Relaxed crystal structures

W3ReSi8 (Cmmm), relaxed in r2SCAN:
{"group": "Cmmm", "cell": {"a": 15.569, "b": 6.404, "c": 3.203}, "sites": [["Re", "2a", 0, 0, 0], ["W", "2b", 0.5, 0, 0], ["W", "4f", 0.25, 0.25, 0.5], ["Si", "4g", 0.1671, 0, 0], ["Si", "4g", 0.3329, 0, 0], ["Si", "8q", 0.083, 0.2503, 0.5]]}

WGeSi (I4mm), relaxed in r2SCAN:
{"group": "I4mm", "cell": {"a": 3.268, "c": 7.993}, "sites": [["W", "2a", 0, 0, 0], ["Si", "2a", 0, 0, 0.3416], ["Ge", "2a", 0, 0, 0.6682]]}

W5ReSi12 (Cmme), relaxed in r2SCAN:
{"group": "Cmme", "cell": {"a": 13.604, "b": 7.785, "c": 9.069}, "sites": [["Re", "4g", 0, 0.25, 0.1239], ["W", "8n", 0.3346, 0.25, 0.1238], ["W", "4g", 0, 0.25, 0.6258], ["W", "8n", 0.3336, 0.25, 0.6261], ["Si", "8m", 0, 0.5847, 0.1256], ["Si", "16o", 0.3331, 0.5844, 0.125], ["Si", "8m", 0, 0.585, 0.6245], ["Si", "16o", 0.3334, 0.5844, 0.6249]]}

W5ReSi12 (Cmme), relaxed in r2SCAN:
{"group": "Cmme", "cell": {"a": 4.535, "b": 7.789, "c": 27.212}, "sites": [["Re", "4g", 0, 0.25, 0.041], ["W", "4g", 0, 0.25, 0.8774], ["W", "4g", 0, 0.25, 0.2068], ["W", "4g", 0, 0.25, 0.7094], ["W", "4g", 0, 0.25, 0.3744], ["W", "4g", 0, 0.25, 0.5418], ["Si", "8m", 0, 0.5838, 0.0415], ["Si", "8m", 0, 0.5836, 0.875], ["Si", "8m", 0, 0.5849, 0.2081], ["Si", "8m", 0, 0.5849, 0.7085], ["Si", "8m", 0, 0.5849, 0.3749], ["Si", "8m", 0, 0.5849, 0.5417]]}

W6MoReSi16 (Pmma), relaxed in r2SCAN:
{"group": "Pmma", "cell": {"a": 7.787, "b": 4.536, "c": 18.144}, "sites": [["Re", "2e", 0.25, 0, 0.0615], ["Mo", "2f", 0.25, 0.5, 0.9391], ["W", "2e", 0.25, 0, 0.8143], ["W", "2f", 0.25, 0.5, 0.1854], ["W", "2e", 0.25, 0, 0.3113], ["W", "2f", 0.25, 0.5, 0.6884], ["W", "2e", 0.25, 0, 0.5629], ["W", "2f", 0.25, 0.5, 0.4371], ["Si", "4i", 0.5851, 0, 0.0626], ["Si", "4j", 0.5841, 0.5, 0.9378], ["Si", "4i", 0.5846, 0, 0.8123], ["Si", "4j", 0.5844, 0.5, 0.1872], ["Si", "4i", 0.5852, 0, 0.3125], ["Si", "4j", 0.5848, 0.5, 0.6876], ["Si", "4i", 0.585, 0, 0.5625], ["Si", "4j", 0.5849, 0.5, 0.4374]]}

W5ReSi12 (P2/m), relaxed in r2SCAN:
{"group": "P2/m", "cell": {"a": 9.615, "b": 3.208, "c": 8.422, "beta": 112.38}, "sites": [["Re", "1a", 0, 0, 0], ["W", "2m", 0.3311, 0, -0.0003], ["W", "1f", 0, 0.5, 0.5], ["W", "2n", 0.3322, 0.5, 0.4988], ["Si", "2m", 0.1114, 0, 0.3346], ["Si", "2m", 0.4449, 0, 0.3348], ["Si", "2m", 0.7782, 0, 0.3343], ["Si", "2n", 0.2225, 0.5, 0.166], ["Si", "2n", 0.555, 0.5, 0.1649], ["Si", "2n", 0.8883, 0.5, 0.166]]}

W5ReSi12 (Cmmm), relaxed in r2SCAN:
{"group": "Cmmm", "cell": {"a": 13.602, "b": 7.787, "c": 4.535}, "sites": [["Re", "2a", 0, 0, 0], ["W", "4g", 0.3334, 0, 0], ["W", "2c", 0.5, 0, 0.5], ["W", "4h", 0.1652, 0, 0.5], ["Si", "4i", 0, 0.3352, 0], ["Si", "8p", 0.3331, 0.3346, 0], ["Si", "4j", 0, 0.1656, 0.5], ["Si", "8q", 0.1666, 0.3342, 0.5]]}
